Relaxed structures: Fm-3m Pt(111) on Fm-3m PbS(111)

14 cells of Pt(111) on 6 of PbS(111), with [2-31] along [1-21]; the film is strained by −1.1% and −1.1% in the plane and +1.7% along its normal. The learned potential PET-MAD placed the film on the substrate, for up to three pairs of terminations. DFT then relaxed up to 6 Å on each side of the interface, with the rest of the substrate held and the rest of the film rigid, and the same atoms of each slab alone.

The interface (Pb42Pt84S42), relaxed in r2SCAN+rVV10:
168
Lattice="0 7.2804 0 -12.6099 0 0 0 0 50.4" pbc="T T F"
Pb -10.504 6.238 6.525
Pb -6.301 6.238 6.525
Pb -2.098 6.238 6.525
S -12.608 5.035 7.837
S -8.405 5.035 7.837
S -4.202 5.035 7.837
S -10.513 1.086 8.044
S -6.309 1.086 8.044
S -2.106 1.086 8.044
Pb -8.41 0.047 9.677
Pb -4.207 0.047 9.677
Pb -0.003 0.047 9.677
Pb -10.504 3.638 9.683
Pb -6.3 3.638 9.683
Pb -2.097 3.638 9.683
S -8.405 2.513 11.35
S -4.202 2.513 11.35
S 0.001 2.513 11.35
S -10.509 5.988 11.446
S -6.306 5.988 11.446
S -2.103 5.988 11.446
Pb -10.508 1.213 13.129
Pb -6.305 1.213 13.129
Pb -2.102 1.213 13.129
Pb -8.407 4.854 13.129
Pb -4.203 4.854 13.129
Pb 0 4.854 13.129
S -8.407 0 14.845
S -4.203 0 14.845
S 0 0 14.845
S -10.508 3.64 14.845
S -6.305 3.64 14.845
S -2.102 3.64 14.845
Pb -8.407 2.427 16.561
Pb -4.203 2.427 16.561
Pb 0 2.427 16.561
Pb -10.508 6.067 16.561
Pb -6.305 6.067 16.561
Pb -2.102 6.067 16.561
S -10.508 1.213 18.277
S -6.305 1.213 18.277
S -2.102 1.213 18.277
S -8.407 4.854 18.277
S -4.203 4.854 18.277
S 0 4.854 18.277
Pb -8.407 0 19.993
Pb -4.203 0 19.993
Pb 0 0 19.993
Pb -10.508 3.64 19.993
Pb -6.305 3.64 19.993
Pb -2.102 3.64 19.993
S -8.407 2.427 21.709
S -4.203 2.427 21.709
S 0 2.427 21.709
S -10.508 6.067 21.709
S -6.305 6.067 21.709
S -2.102 6.067 21.709
Pb -10.508 1.213 23.425
Pb -6.305 1.213 23.425
Pb -2.102 1.213 23.425
Pb -8.407 4.854 23.425
Pb -4.203 4.854 23.425
Pb 0 4.854 23.425
S -10.504 3.707 25.105
S -6.303 3.701 25.102
S -2.102 3.693 25.098
S -8.392 7.243 25.147
S -4.2 7.21 25.189
S -0.011 7.229 25.155
Pb -10.504 6.065 26.808
Pb -8.373 2.339 26.88
Pb -0.022 2.34 26.869
Pb -4.2 2.364 26.907
Pb -6.273 6.068 26.873
Pb -2.128 6.079 26.87
S -6.304 1.245 28.518
S -2.094 1.243 28.5
S -10.504 1.253 28.508
S -12.557 4.793 28.546
S -4.21 4.782 28.542
S -8.425 4.796 28.584
Pb -10.5 3.542 29.756
Pb -6.287 3.489 29.972
Pb -2.088 3.498 29.963
Pt -6.871 0.31 32.316
Pt -9.568 0.817 32.318
Pt -12.268 1.33 32.331
Pt -2.364 1.848 32.31
Pt -5.057 2.375 32.303
Pt -7.775 2.906 32.302
Pt -0.555 3.96 32.315
Pt -3.268 4.499 32.319
Pt -5.962 5.025 32.304
Pt -8.669 5.538 32.327
Pt -11.38 6.053 32.333
Pt -1.459 6.567 32.339
Pt -4.163 7.079 32.323
Pt -10.47 3.439 32.361
Pt -2.639 0.332 34.648
Pt -5.34 0.856 34.634
Pt -8.038 1.375 34.627
Pt -10.746 1.895 34.635
Pt -0.843 2.411 34.634
Pt -3.542 2.936 34.629
Pt -6.242 3.452 34.637
Pt -8.938 3.98 34.634
Pt -11.65 4.499 34.645
Pt -4.44 5.533 34.634
Pt -7.138 6.056 34.64
Pt -1.735 5.014 34.654
Pt -9.838 6.58 34.652
Pt -12.544 7.096 34.661
Pt -10.997 0.368 36.919
Pt -1.094 0.883 36.917
Pt -3.798 1.405 36.909
Pt -6.496 1.921 36.909
Pt -9.197 2.446 36.901
Pt -11.9 2.964 36.909
Pt -1.993 3.48 36.907
Pt -4.697 4.003 36.908
Pt -7.4 4.526 36.913
Pt -10.101 5.046 36.916
Pt -0.193 5.564 36.925
Pt -2.897 6.083 36.922
Pt -5.596 6.6 36.913
Pt -8.296 7.128 36.918
Pt -6.763 0.391 39.182
Pt -9.465 0.911 39.182
Pt -12.167 1.431 39.182
Pt -2.259 1.951 39.182
Pt -4.961 2.471 39.182
Pt -7.663 2.991 39.182
Pt -10.365 3.511 39.182
Pt -0.458 4.031 39.182
Pt -3.16 4.551 39.182
Pt -5.862 5.071 39.182
Pt -8.564 5.591 39.182
Pt -11.266 6.111 39.182
Pt -1.358 6.631 39.182
Pt -4.06 7.151 39.182
Pt -2.56 0.393 41.47
Pt -5.262 0.913 41.47
Pt -7.964 1.433 41.47
Pt -10.666 1.953 41.47
Pt -0.758 2.473 41.47
Pt -3.46 2.993 41.47
Pt -6.162 3.513 41.47
Pt -8.864 4.033 41.47
Pt -11.567 4.553 41.47
Pt -1.659 5.073 41.47
Pt -4.361 5.593 41.47
Pt -7.063 6.113 41.47
Pt -9.765 6.633 41.47
Pt -12.467 7.153 41.47
Pt -10.968 0.39 43.798
Pt -1.06 0.91 43.798
Pt -3.762 1.43 43.798
Pt -6.464 1.95 43.798
Pt -9.166 2.47 43.798
Pt -11.868 2.99 43.798
Pt -1.961 3.51 43.798
Pt -4.663 4.03 43.798
Pt -7.365 4.55 43.798
Pt -10.067 5.07 43.798
Pt -0.159 5.59 43.798
Pt -2.861 6.11 43.798
Pt -5.564 6.63 43.798
Pt -8.266 7.15 43.798

The strained slab of Fm-3m Pt(111) alone (Pt84), relaxed in r2SCAN+rVV10:
84
Lattice="0 7.2804 0 -12.6099 0 0 0 0 25.6" pbc="T T F"
Pt -6.874 0.292 7.11
Pt -9.576 0.812 7.11
Pt -12.278 1.332 7.11
Pt -2.37 1.852 7.11
Pt -5.073 2.372 7.11
Pt -7.775 2.892 7.11
Pt -10.477 3.412 7.11
Pt -0.569 3.932 7.11
Pt -3.271 4.452 7.11
Pt -5.973 4.972 7.11
Pt -8.675 5.492 7.11
Pt -11.378 6.012 7.11
Pt -1.47 6.532 7.11
Pt -4.172 7.052 7.11
Pt -2.659 0.292 9.41
Pt -5.361 0.812 9.41
Pt -8.063 1.332 9.41
Pt -10.765 1.852 9.41
Pt -0.857 2.372 9.41
Pt -3.559 2.892 9.41
Pt -6.261 3.412 9.41
Pt -8.963 3.932 9.41
Pt -11.666 4.452 9.41
Pt -1.758 4.972 9.41
Pt -4.46 5.492 9.41
Pt -7.162 6.012 9.41
Pt -9.864 6.532 9.41
Pt -12.566 7.052 9.41
Pt -11.045 0.301 11.675
Pt -1.137 0.821 11.675
Pt -3.839 1.341 11.675
Pt -6.542 1.861 11.675
Pt -9.244 2.381 11.675
Pt -11.946 2.901 11.675
Pt -2.038 3.421 11.675
Pt -4.74 3.941 11.675
Pt -7.442 4.461 11.675
Pt -10.144 4.981 11.675
Pt -0.236 5.502 11.675
Pt -2.939 6.021 11.675
Pt -5.641 6.542 11.675
Pt -8.343 7.062 11.675
Pt -6.816 0.315 13.942
Pt -9.518 0.835 13.942
Pt -12.22 1.355 13.942
Pt -2.312 1.875 13.942
Pt -5.014 2.395 13.942
Pt -7.716 2.915 13.942
Pt -10.419 3.435 13.942
Pt -0.511 3.955 13.942
Pt -3.213 4.475 13.942
Pt -5.915 4.995 13.942
Pt -8.617 5.515 13.942
Pt -11.319 6.035 13.942
Pt -1.411 6.555 13.942
Pt -4.114 7.075 13.942
Pt -2.613 0.317 16.231
Pt -5.315 0.837 16.231
Pt -8.017 1.357 16.231
Pt -10.719 1.877 16.231
Pt -0.811 2.397 16.231
Pt -3.513 2.917 16.231
Pt -6.216 3.437 16.231
Pt -8.918 3.957 16.231
Pt -11.62 4.477 16.231
Pt -1.712 4.997 16.231
Pt -4.414 5.517 16.231
Pt -7.116 6.037 16.231
Pt -9.818 6.557 16.231
Pt -12.521 7.077 16.231
Pt -11.021 0.314 18.559
Pt -1.113 0.834 18.559
Pt -3.815 1.354 18.559
Pt -6.517 1.874 18.559
Pt -9.22 2.394 18.559
Pt -11.922 2.914 18.559
Pt -2.014 3.434 18.559
Pt -4.716 3.954 18.559
Pt -7.418 4.474 18.559
Pt -10.12 4.994 18.559
Pt -0.212 5.514 18.559
Pt -2.915 6.035 18.559
Pt -5.617 6.554 18.559
Pt -8.319 7.074 18.559
